Relaxed structures from a DFT study of As on Si's site next to B on Si's site in Si (Fd-3m)

They can include metastable forms, forms that only their symmetry keeps from distorting, and reference structures, such as a clean host or a free molecule. Many lattices were held, and may come from another functional. Learned potentials proposed many of the starting structures, and made any amorphous part.

A supercell with the defect (1 As, 1 B and 62 Si atoms), relaxed in r2SCAN:
64
Lattice="10.8884 0 0 0 0 10.8885 0 -10.8885 0" pbc="T T T"
Si 0.664 -10.247 0.631
Si 8.886 -2.016 0.627
Si 6.123 -10.208 0.681
Si 3.398 -7.49 0.678
Si 8.847 -7.489 0.681
Si 0.654 -4.764 0.682
Si 6.132 -4.758 0.674
Si 3.4 -2.014 0.67
Si 10.211 -8.865 2.022
Si 4.763 -8.845 2.042
Si 2.05 -6.119 2.036
Si 7.486 -6.123 2.039
Si 4.757 -3.411 2.031
Si 10.196 -3.38 2.035
Si 2.025 -0.67 2.036
Si 7.504 -0.682 2.02
Si 3.4 -10.21 3.405
Si 8.844 -10.207 3.399
Si 0.671 -7.491 3.41
Si 6.122 -7.485 3.403
Si 3.397 -4.76 3.408
Si 8.845 -4.764 3.404
Si 0.678 -2.041 3.408
Si 6.125 -2.035 3.403
Si 2.032 -8.868 4.786
Si 7.484 -8.844 4.761
Si 4.762 -6.124 4.763
Si 10.208 -6.104 4.782
Si 2.04 -3.401 4.771
Si 7.504 -3.393 4.781
Si 4.745 -0.685 4.78
Si 10.203 -0.675 4.767
Si 6.118 -10.206 6.124
Si 3.4 -7.487 6.128
Si 8.843 -7.483 6.125
Si 6.122 -4.763 6.126
Si 0.679 -10.255 6.172
Si 0.661 -4.715 6.164
Si 3.347 -2.023 6.163
Si 8.889 -2.048 6.166
Si 4.745 -8.862 7.491
Si 10.203 -8.85 7.481
Si 2.025 -6.118 7.476
Si 7.503 -6.103 7.486
Si 4.762 -3.376 7.472
Si 7.496 -0.671 7.475
Si 10.347 -3.257 7.616
Si 1.896 -0.821 7.628
Si 3.348 -10.246 8.83
Si 0.678 -7.491 8.847
Si 6.126 -7.486 8.841
Si 3.401 -4.753 8.82
Si 8.885 -4.712 8.822
B 0.646 -2.019 8.824
Si 6.134 -2.036 8.841
Si 8.889 -10.25 8.851
As 1.92 -3.285 10.09
Si 10.349 -0.81 10.061
Si 2.042 -8.853 10.207
Si 7.506 -8.864 10.198
Si 4.756 -6.114 10.216
Si 10.197 -6.118 10.187
Si 7.499 -3.397 10.201
Si 4.763 -0.666 10.183

A supercell with the defect (1 As, 1 B and 62 Si atoms), relaxed in HSE06:
64
Lattice="10.8884 0 0 0 0 10.8885 0 -10.8885 0" pbc="T T T"
Si 0.663 -10.247 0.631
Si 8.886 -2.016 0.627
Si 6.123 -10.208 0.681
Si 3.398 -7.491 0.678
Si 8.847 -7.488 0.681
Si 0.654 -4.761 0.68
Si 6.132 -4.758 0.674
Si 3.398 -2.015 0.669
Si 10.211 -8.864 2.021
Si 4.763 -8.845 2.042
Si 2.05 -6.118 2.035
Si 7.486 -6.123 2.039
Si 4.756 -3.411 2.03
Si 10.196 -3.379 2.034
Si 2.025 -0.669 2.035
Si 7.504 -0.681 2.019
Si 3.399 -10.21 3.405
Si 8.844 -10.208 3.4
Si 0.671 -7.491 3.41
Si 6.122 -7.485 3.403
Si 3.397 -4.76 3.408
Si 8.845 -4.764 3.404
Si 0.677 -2.04 3.409
Si 6.125 -2.036 3.403
Si 2.032 -8.868 4.786
Si 7.484 -8.844 4.761
Si 4.762 -6.124 4.762
Si 10.209 -6.103 4.781
Si 2.04 -3.401 4.771
Si 7.504 -3.393 4.781
Si 4.744 -0.684 4.78
Si 10.203 -0.675 4.767
Si 6.118 -10.207 6.124
Si 3.399 -7.487 6.128
Si 8.844 -7.483 6.125
Si 6.121 -4.763 6.126
Si 0.68 -10.256 6.173
Si 0.661 -4.713 6.165
Si 3.347 -2.022 6.164
Si 8.889 -2.048 6.167
Si 4.744 -8.862 7.491
Si 10.203 -8.85 7.48
Si 2.024 -6.117 7.475
Si 7.503 -6.102 7.485
Si 4.762 -3.376 7.471
Si 7.497 -0.671 7.475
Si 10.35 -3.255 7.618
Si 1.893 -0.824 7.63
Si 3.347 -10.247 8.829
Si 0.678 -7.491 8.847
Si 6.126 -7.486 8.841
Si 3.398 -4.752 8.821
Si 8.885 -4.712 8.821
B 0.65 -2.024 8.829
Si 6.134 -2.036 8.842
Si 8.89 -10.252 8.852
As 1.919 -3.283 10.088
Si 10.351 -0.812 10.06
Si 2.042 -8.853 10.207
Si 7.506 -8.865 10.198
Si 4.756 -6.114 10.216
Si 10.197 -6.117 10.186
Si 7.5 -3.397 10.201
Si 4.763 -0.665 10.182

A supercell with the defect (1 As, 1 B and 62 Si atoms), relaxed in PBEsol:
64
Lattice="10.8884 0 0 0 0 10.8885 0 -10.8885 0" pbc="T T T"
Si 0.66 -10.249 0.628
Si 8.888 -2.01 0.623
Si 6.122 -10.207 0.681
Si 3.398 -7.49 0.677
Si 8.847 -7.488 0.682
Si 0.651 -4.764 0.682
Si 6.133 -4.756 0.672
Si 3.401 -2.01 0.668
Si 10.212 -8.865 2.021
Si 4.762 -8.844 2.042
Si 2.049 -6.119 2.035
Si 7.485 -6.123 2.039
Si 4.756 -3.41 2.03
Si 10.194 -3.377 2.034
Si 2.024 -0.668 2.036
Si 7.504 -0.681 2.018
Si 3.4 -10.21 3.405
Si 8.843 -10.207 3.399
Si 0.671 -7.493 3.412
Si 6.122 -7.484 3.402
Si 3.397 -4.76 3.407
Si 8.845 -4.764 3.404
Si 0.678 -2.041 3.409
Si 6.126 -2.036 3.403
Si 2.031 -8.872 4.79
Si 7.483 -8.844 4.761
Si 4.761 -6.125 4.762
Si 10.209 -6.103 4.783
Si 2.04 -3.402 4.772
Si 7.506 -3.393 4.783
Si 4.743 -0.686 4.78
Si 10.202 -0.675 4.767
Si 6.117 -10.206 6.124
Si 3.399 -7.487 6.128
Si 8.843 -7.483 6.125
Si 6.121 -4.763 6.125
Si 0.68 -10.261 6.177
Si 0.658 -4.712 6.167
Si 8.894 -2.051 6.171
Si 3.343 -2.019 6.166
Si 4.743 -8.862 7.492
Si 10.203 -8.85 7.48
Si 2.023 -6.118 7.475
Si 7.503 -6.101 7.486
Si 4.762 -3.372 7.469
Si 7.498 -0.67 7.473
Si 10.357 -3.25 7.624
Si 1.885 -0.833 7.638
Si 3.343 -10.25 8.825
Si 0.679 -7.492 8.848
Si 6.127 -7.486 8.842
Si 3.401 -4.751 8.817
Si 8.887 -4.708 8.816
B 0.655 -2.032 8.836
Si 6.136 -2.035 8.84
Si 8.894 -10.254 8.852
As 1.916 -3.28 10.087
Si 10.358 -0.817 10.053
Si 2.042 -8.855 10.207
Si 7.508 -8.866 10.197
Si 4.756 -6.113 10.216
Si 10.194 -6.117 10.184
Si 7.501 -3.395 10.2
Si 4.764 -0.663 10.178

A supercell with the defect (1 As, 1 B and 62 Si atoms), relaxed in RPBE:
64
Lattice="10.8884 0 0 0 0 10.8885 0 -10.8885 0" pbc="T T T"
Si 0.661 -10.248 0.629
Si 8.887 -2.012 0.625
Si 6.124 -10.207 0.681
Si 3.398 -7.49 0.678
Si 8.847 -7.489 0.681
Si 0.649 -4.768 0.686
Si 6.133 -4.756 0.672
Si 3.404 -2.009 0.673
Si 10.212 -8.865 2.021
Si 4.762 -8.845 2.042
Si 2.049 -6.12 2.038
Si 7.485 -6.123 2.039
Si 4.757 -3.41 2.031
Si 10.194 -3.379 2.036
Si 2.024 -0.668 2.037
Si 7.504 -0.682 2.019
Si 3.399 -10.209 3.405
Si 8.844 -10.207 3.399
Si 0.671 -7.493 3.412
Si 6.123 -7.484 3.402
Si 3.397 -4.76 3.408
Si 8.845 -4.764 3.404
Si 0.678 -2.041 3.409
Si 6.126 -2.035 3.403
Si 2.031 -8.87 4.788
Si 7.484 -8.844 4.761
Si 4.762 -6.125 4.763
Si 10.209 -6.103 4.782
Si 2.04 -3.401 4.772
Si 7.504 -3.393 4.781
Si 4.744 -0.685 4.78
Si 10.202 -0.675 4.768
Si 6.117 -10.206 6.124
Si 3.399 -7.488 6.128
Si 8.843 -7.482 6.125
Si 6.122 -4.763 6.125
Si 0.681 -10.257 6.174
Si 0.659 -4.713 6.165
Si 8.89 -2.05 6.167
Si 3.345 -2.019 6.165
Si 4.744 -8.863 7.493
Si 10.203 -8.85 7.481
Si 2.024 -6.118 7.474
Si 7.503 -6.102 7.487
Si 4.763 -3.374 7.469
Si 7.497 -0.67 7.474
Si 10.352 -3.253 7.619
Si 1.889 -0.827 7.633
Si 3.345 -10.248 8.827
Si 0.679 -7.491 8.847
Si 6.127 -7.487 8.842
Si 3.405 -4.755 8.816
Si 8.887 -4.71 8.818
B 0.648 -2.023 8.827
Si 6.135 -2.035 8.841
Si 8.891 -10.252 8.852
As 1.917 -3.283 10.088
Si 10.353 -0.813 10.056
Si 2.041 -8.854 10.207
Si 7.507 -8.866 10.198
Si 4.757 -6.115 10.216
Si 10.194 -6.118 10.185
Si 7.501 -3.396 10.2
Si 4.765 -0.663 10.181
